Relaxed structures: R32 Ga7Te10(01-12) on P-4m2 AlGaAs2(112) [zincblende (110)]

1 cell of Ga7Te10(01-12) on 3 of AlGaAs2(112), with [01-1-1] along [20-1]; the film is strained by −3.7% and −4.2% in the plane and +2.5% along its normal. The learned potential PET-MAD placed the film on the substrate, for up to three pairs of terminations. DFT then relaxed up to 6 Å on each side of the interface, with the rest of the substrate held and the rest of the film rigid, and the same atoms of each slab alone.

The interface (33 Al, 66 As, 89 Ga and 80 Te atoms), relaxed in r2SCAN+rVV10:
268
Lattice="5.6511 8.0066 0 -11.3021 8.0066 0 0 0 64.8" pbc="T T F"
As -1.607 1.961 6.711
As -7.23 5.956 6.72
As -1.579 5.956 6.72
As 4.072 5.956 6.72
As -7.258 9.968 6.711
As -1.607 9.968 6.711
Ga -0.419 3.949 7.396
Al -6.07 7.971 7.385
Al -0.419 7.971 7.385
Al 5.232 7.971 7.385
Ga -6.07 11.956 7.396
Ga -0.419 11.956 7.396
Al -2.811 5.964 8.844
Al 2.84 5.964 8.844
Al -2.811 13.971 8.844
Ga -8.463 9.955 8.869
Ga -2.812 9.955 8.869
Ga 2.84 9.955 8.869
As -4.227 3.96 8.969
As 1.424 3.96 8.969
As -9.885 7.957 8.955
As -4.234 7.957 8.955
As 1.417 7.957 8.955
As -4.227 11.967 8.969
As -1.431 1.963 10.937
As -7.097 5.951 10.917
As -1.446 5.951 10.917
As -7.082 9.97 10.937
As -1.431 9.97 10.937
As -7.097 13.958 10.917
Al -0.01 3.962 10.965
Ga -5.672 7.954 10.963
Ga -0.021 7.954 10.963
Al -5.661 11.969 10.965
Al -0.01 11.969 10.965
Ga -5.672 15.961 10.963
As -4.238 3.95 12.943
As 1.413 3.95 12.943
Ga -2.826 5.953 12.945
Ga 2.825 5.953 12.945
As -9.889 7.957 12.947
As -4.238 7.957 12.947
As 1.413 7.957 12.947
Al -8.477 9.957 12.945
Al -2.826 9.957 12.945
Al 2.826 9.957 12.945
As -4.238 11.956 12.943
Ga -2.825 13.96 12.945
As -1.413 1.955 14.945
Ga 0 3.959 14.947
As -7.064 5.963 14.949
As -1.413 5.963 14.949
Al -5.651 7.962 14.947
Al 0 7.962 14.947
As -7.064 9.962 14.945
As -1.413 9.962 14.945
Ga -5.651 11.966 14.947
Ga 0 11.966 14.947
As -7.064 13.969 14.949
Al -5.651 15.969 14.947
Al -2.826 5.968 16.948
Al 2.826 5.968 16.948
As -9.889 7.968 16.946
As -4.238 7.968 16.946
As 1.413 7.968 16.946
Ga -8.477 9.971 16.948
Ga -2.825 9.971 16.948
Ga 2.826 9.971 16.948
Al -2.825 13.975 16.948
As -4.238 3.969 16.951
As 1.413 3.969 16.951
As -4.238 11.975 16.951
As -7.064 5.973 18.948
As -1.413 5.973 18.948
As -7.064 13.98 18.948
As -1.413 1.974 18.952
Al 0 3.974 18.95
Ga -5.651 7.977 18.95
Ga 0 7.977 18.95
As -7.064 9.981 18.952
As -1.413 9.981 18.952
Al -5.651 11.98 18.95
Al 0 11.98 18.95
Ga -5.651 15.984 18.95
As -4.238 3.979 20.95
As 1.413 3.979 20.95
As -4.238 11.986 20.95
Ga -2.826 5.983 20.952
Ga 2.825 5.983 20.952
As -9.889 7.987 20.954
As -4.238 7.987 20.954
As 1.413 7.987 20.954
Al -8.477 9.986 20.952
Al -2.825 9.986 20.952
Al 2.826 9.986 20.952
Ga -2.826 13.989 20.952
As -1.375 1.965 22.925
As -7.044 6.023 22.927
As -1.358 5.954 22.885
Al -5.682 8.049 22.907
Al 0.01 7.977 22.938
Ga -0.028 11.992 22.908
Ga 0.034 3.965 22.98
As 4.199 5.957 23.033
As -7.153 10.013 23.007
As -1.414 9.977 22.975
Ga -5.659 11.976 22.96
Al -5.651 15.95 22.972
Ga -2.866 2.037 24.846
Al -2.796 5.944 24.823
As -4.09 7.984 24.759
As -4.287 4 24.879
As 1.472 7.986 24.929
As -4.107 12.062 24.869
Al -8.301 5.98 25.024
As -9.886 7.907 25.018
Al 2.778 5.909 25.081
Ga -8.606 10.012 25.061
Ga -2.751 10.034 25.071
As 1.256 3.987 25.162
Ga -5.784 7.715 26.397
Ga -0.406 8.029 26.436
As -6.696 9.934 26.574
Ga 5.282 7.898 26.674
Al -5.482 12.011 26.833
As -1.602 1.953 26.939
Al -5.618 4.065 26.942
As -1.793 6.191 26.978
Al -0.408 4.194 27.056
As -7.17 5.969 27.184
As -1.421 10.066 27.205
As -7.176 13.8 27.215
Te -3.739 4.354 28.791
Ga -6.187 9.846 28.985
Ga 2.741 9.972 29.05
Te -4.534 11.911 29.3
Ga 2.929 4.968 29.427
Te 0.307 5.269 29.498
Te -8.632 10.346 29.511
Te -4.781 7.759 29.558
Ga -2.564 9.97 29.682
Te -0.666 1.277 30.269
Te -0.917 12.134 30.755
Te 1.165 8.698 30.863
Te -9.239 7.117 31.29
Ga -0.551 3.617 31.468
Te -7.203 13.609 31.713
Ga -8.608 9.471 32.012
Ga 3.472 8.127 32.06
Ga -4.82 8.195 32.154
Ga 0.954 11.012 32.247
Te -2.331 8.7 32.427
Te -2.666 4.626 32.516
Ga -7.703 5.539 32.608
Te -6.336 10.169 33.065
Te 1.046 2.881 33.437
Ga 2.469 5.061 33.785
Te -5.591 6.41 33.928
Te 0.303 6.545 33.861
Te -3.565 12.21 34.282
Te 4.021 8.785 34.461
Ga -2.223 9.978 34.724
Te 0.302 10.722 34.871
Ga -6.826 8.486 35.096
Ga 1.591 8.465 35.142
Te -9.258 8.109 35.75
Te -7.24 12.697 35.765
Ga -0.304 5.813 36.368
Ga -3.123 13.705 36.412
Te -2.863 6.267 36.644
Ga -3.021 8.899 36.784
Te 0.179 3.414 37.055
Te -5.567 9.415 37.226
Te -6.415 5.241 37.536
Te 1.105 7.647 37.632
Ga 3.241 6.127 37.746
Te 4.874 8.127 38.267
Te -4.536 12.745 38.464
Te -3.757 3.023 38.841
Ga -6.363 7.502 38.879
Te -1.768 9.53 39.079
Ga -2.917 5.408 39.154
Ga 0.625 4.058 39.494
Ga -2.172 12.083 39.466
Ga -4.628 14.998 39.798
Te 3.174 4.515 39.866
Ga -2.103 1.518 40.077
Te -8.317 8.581 40.123
Te -0.776 6.072 40.506
Te -4.597 6.723 40.685
Ga -3.246 8.919 41.209
Te -5.389 10.44 41.325
Te 0.008 2.335 41.419
Te 2.027 8.124 41.726
Te -1.689 12.706 41.904
Ga 3.37 5.891 42.167
Te -5.408 14.642 42.314
Ga -1.234 4.399 42.539
Ga -4.119 12.385 42.586
Te -3.665 4.023 43.194
Te -1.647 8.611 43.209
Ga -6.014 9.734 43.812
Ga 2.469 9.619 43.856
Te -8.573 10.187 44.087
Ga 2.571 4.812 44.227
Te -5.531 7.334 44.499
Te 0.025 5.329 44.67
Te -0.823 1.155 44.98
Te -4.605 11.567 45.075
Ga -2.468 10.047 45.19
Te -0.835 12.047 45.711
Te 1.056 8.659 45.907
Ga -0.771 3.415 46.322
Te -9.467 6.943 46.285
Te 3.824 5.443 46.523
Ga -8.627 9.328 46.598
Ga -5.084 7.979 46.937
Ga 3.421 7.997 46.909
Ga 0.964 10.911 47.242
Te -2.535 8.435 47.31
Ga -2.161 13.445 47.52
Te -2.725 4.494 47.566
Te -6.486 9.993 47.95
Te 0.996 2.637 48.129
Ga 2.347 4.832 48.653
Te 0.204 6.354 48.769
Te -5.702 6.255 48.862
Te -3.683 12.044 49.17
Te 3.904 8.619 49.348
Ga -2.34 9.812 49.611
Te 0.185 10.556 49.758
Ga -6.943 8.319 49.983
Ga 1.474 8.299 50.03
Te -9.375 7.943 50.637
Te -7.357 12.531 50.652
Ga -0.421 5.647 51.256
Ga -3.241 13.539 51.299
Te -2.98 6.101 51.531
Ga -3.139 8.733 51.671
Te 0.062 3.248 51.942
Te -5.685 9.249 52.113
Te -6.533 5.075 52.424
Te 0.962 7.523 52.495
Ga 3.086 5.979 52.595
Te 4.618 8.003 53.296
Te -4.67 12.625 53.361
Ga -6.47 7.337 53.795
Te -3.924 2.868 53.9
Ga -2.951 5.224 54.045
Te -1.971 9.321 54.004
Ga -2.288 11.872 54.309
Ga 0.387 3.803 54.465
Te -8.271 12.237 54.61
Ga -4.731 14.935 54.651
Te -8.411 8.481 55.009
Te -0.771 6.037 55.16
Ga 3.36 9.439 55.284
Te -4.689 6.482 55.603
Ga -3.496 8.768 56.196
Ga 3.369 6.188 56.257
Te -0.154 2.245 56.442
Te -5.682 10.111 56.629
Te -1.836 12.485 56.774
Te 1.807 8.034 56.866
Ga -4.341 12.176 56.97
Te -5.526 14.483 57.221
Ga -2.225 5.953 57.622
Te -1.881 8.614 58.146

The strained slab of R32 Ga7Te10(01-12) alone (56 Ga and 80 Te atoms), relaxed in r2SCAN+rVV10:
136
Lattice="5.6511 8.0066 0 -11.3021 8.0066 0 0 0 44.8" pbc="T T F"
Te -3.684 3.994 7.25
Te -8.365 10.329 8.587
Ga -3.096 2.215 8.713
Te 0.133 5.422 8.827
Ga -5.825 9.843 8.824
Te -4.341 11.871 8.892
Te -5.059 7.448 9.014
Te -0.725 1.303 9.428
Ga 2.41 4.692 9.556
Te -0.608 12.265 10.242
Ga -2.6 10.684 10.287
Te 1.187 8.762 10.466
Ga -0.599 3.687 10.629
Te -9.282 7.046 10.773
Ga -8.488 9.418 11.169
Te -7.156 13.627 11.2
Ga -4.912 8.046 11.524
Ga 3.594 8.21 11.452
Te -2.368 8.632 11.832
Ga 1.129 11.018 11.818
Te -2.574 4.676 11.954
Ga -7.626 5.609 12.114
Te -6.305 10.113 12.441
Te 1.127 2.883 12.524
Ga 2.509 5.037 13.262
Te 0.344 6.537 13.325
Te -5.508 6.39 13.473
Te -3.513 12.204 13.737
Te 4.073 8.779 13.916
Ga -2.171 9.972 14.179
Te 0.354 10.716 14.326
Ga -6.774 8.479 14.551
Ga 1.643 8.459 14.597
Te -9.206 8.103 15.205
Te -7.188 12.691 15.22
Ga -0.252 5.807 15.823
Ga -3.071 13.699 15.867
Te -2.811 6.261 16.099
Ga -2.97 8.892 16.239
Te 0.231 3.408 16.51
Te -5.515 9.409 16.681
Te -6.364 5.235 16.991
Te 1.157 7.64 17.087
Ga 3.293 6.121 17.201
Te 4.926 8.121 17.722
Te -4.484 12.739 17.919
Te -3.705 3.017 18.296
Ga -6.311 7.495 18.334
Te -1.717 9.524 18.534
Ga -2.865 5.402 18.609
Ga 0.677 4.052 18.949
Ga -2.12 12.077 18.921
Te -8.076 12.515 19.321
Ga -4.576 14.991 19.253
Ga -2.051 1.512 19.532
Te -8.265 8.574 19.578
Te -0.724 6.066 19.961
Te -4.545 6.717 20.14
Ga -3.194 8.912 20.664
Te -5.337 10.434 20.78
Te 0.06 2.329 20.874
Te 2.079 8.118 21.181
Te -1.637 12.699 21.359
Ga 3.421 5.885 21.623
Te -5.356 14.636 21.769
Ga -1.182 4.393 21.994
Ga -4.067 12.379 22.041
Te -3.613 4.016 22.649
Te -1.595 8.604 22.664
Ga 2.521 9.613 23.311
Ga -5.962 9.727 23.267
Te -8.521 10.181 23.542
Ga 2.623 4.806 23.683
Te -5.479 7.328 23.954
Te 0.077 5.322 24.125
Te -0.771 1.149 24.435
Te -4.553 11.56 24.53
Ga -2.416 10.041 24.645
Te -0.784 12.041 25.166
Te 1.108 8.652 25.362
Te -9.415 6.937 25.74
Ga -0.719 3.409 25.777
Te -7.426 13.444 25.978
Ga -8.575 9.322 26.053
Ga -5.032 7.972 26.392
Ga 3.473 7.991 26.364
Ga 1.016 10.905 26.697
Te -2.483 8.429 26.765
Te -2.673 4.488 27.021
Ga -2.109 13.439 26.975
Te -6.434 9.986 27.404
Te 1.048 2.63 27.584
Ga 2.399 4.826 28.108
Te 0.256 6.347 28.224
Te -5.65 6.249 28.317
Te -3.631 12.038 28.625
Te 3.955 8.613 28.803
Ga -2.288 9.805 29.066
Te 0.237 10.55 29.213
Ga -6.891 8.313 29.438
Ga 1.526 8.293 29.485
Te -9.323 7.937 30.092
Te -7.305 12.524 30.107
Ga -0.369 5.641 30.711
Ga -3.189 13.533 30.754
Te -2.928 6.095 30.986
Ga -3.087 8.726 31.126
Te 0.114 3.241 31.397
Te -5.633 9.242 31.568
Te -6.481 5.069 31.879
Te 1.014 7.517 31.95
Ga 3.138 5.973 32.05
Te 4.67 7.997 32.751
Te -4.618 12.619 32.816
Ga -6.418 7.331 33.251
Te -3.872 2.861 33.355
Ga -2.899 5.218 33.5
Te -1.919 9.315 33.459
Ga -2.236 11.866 33.764
Ga 0.439 3.797 33.92
Te -8.219 12.231 34.065
Ga -4.679 14.928 34.106
Te -8.359 8.475 34.464
Te -0.719 6.031 34.615
Ga 3.412 9.432 34.739
Te -4.638 6.475 35.058
Ga 3.421 6.182 35.712
Ga -3.444 8.761 35.651
Te -0.102 2.239 35.897
Te -5.63 10.105 36.084
Te -1.784 12.479 36.229
Te 1.859 8.027 36.321
Ga -4.289 12.17 36.425
Te -5.474 14.476 36.676
Ga -2.174 5.946 37.077
Te -1.829 8.608 37.601
